Relaxed crystal structures

HoRu3B2 (P6/mmm), relaxed in PBE:
{"group": "P6/mmm", "cell": {"a": 5.495, "c": 3.021}, "sites": [["Ho", "1a", 0, 0, 0], ["Ru", "3g", 0.5, 0, 0.5], ["B", "2c", "1/3", "2/3", 0]]}

HoCo4B4 (P42/nmc), relaxed in PBE:
{"group": "P4_2/nmc", "origin": 1, "cell": {"a": 4.996, "c": 6.961}, "sites": [["Ho", "2b", 0, 0, 0.5], ["Co", "8g", 0, 0.2464, 0.1363], ["B", "8g", 0, 0.3246, 0.8405]]}

HoB2C2 (P4/mbm), relaxed in PBE:
{"group": "P4/mbm", "cell": {"a": 5.343, "c": 3.536}, "sites": [["Ho", "2a", 0, 0, 0], ["B", "4h", 0.3633, 0.8633, 0.5], ["C", "4h", 0.1619, 0.6619, 0.5]]}

HoCrB4 (Cmmm), relaxed in PBE:
{"group": "Cmmm", "cell": {"a": 7.258, "b": 9.342, "c": 3.427}, "sites": [["Ho", "4i", 0, 0.302, 0], ["Cr", "4g", 0.1631, 0, 0], ["B", "4h", 0.3721, 0, 0.5], ["B", "8q", 0.2237, 0.1563, 0.5], ["B", "4j", 0, 0.0914, 0.5]]}

HoCr2B6 (Immm), relaxed in PBE:
{"group": "Immm", "cell": {"a": 6.47, "b": 8.275, "c": 3.066}, "sites": [["Ho", "2a", 0, 0, 0], ["Cr", "4h", 0, 0.3458, 0.5], ["B", "4f", 0.1424, 0.5, 0], ["B", "8n", 0.2385, 0.3039, 0]]}

HoWB4 (Cmmm), relaxed in PBE:
{"group": "Cmmm", "cell": {"a": 7.402, "b": 9.483, "c": 3.611}, "sites": [["Ho", "4i", 0, 0.2999, 0], ["W", "4g", 0.1704, 0, 0], ["B", "4h", 0.3764, 0, 0.5], ["B", "8q", 0.2251, 0.1582, 0.5], ["B", "4j", 0, 0.0922, 0.5]]}

HoTi2B6 (P6/mmm), relaxed in PBE:
{"group": "P6/mmm", "cell": {"a": 3.095, "c": 10.367}, "sites": [["Ho", "1a", 0, 0, 0], ["Ti", "2e", 0, 0, 0.346], ["B", "4h", "1/3", "2/3", 0.1926], ["B", "2d", "1/3", "2/3", 0.5]]}

HoV2B6 (P6/mmm), relaxed in PBE:
{"group": "P6/mmm", "cell": {"a": 3.06, "c": 9.981}, "sites": [["Ho", "1a", 0, 0, 0], ["V", "2e", 0, 0, 0.3519], ["B", "4h", "1/3", "2/3", 0.1989], ["B", "2d", "1/3", "2/3", 0.5]]}

HoVB4 (P6/mmm), relaxed in PBE:
{"group": "P6/mmm", "cell": {"a": 3.086, "c": 6.989}, "sites": [["Ho", "1a", 0, 0, 0], ["V", "1b", 0, 0, 0.5], ["B", "4h", "1/3", "2/3", 0.2839]]}

HoCo2B2 (I4/mmm), relaxed in PBE:
{"group": "I4/mmm", "cell": {"a": 3.54, "c": 9.313}, "sites": [["Ho", "2a", 0, 0, 0], ["Co", "4d", 0, 0.5, 0.25], ["B", "4e", 0, 0, 0.3505]]}
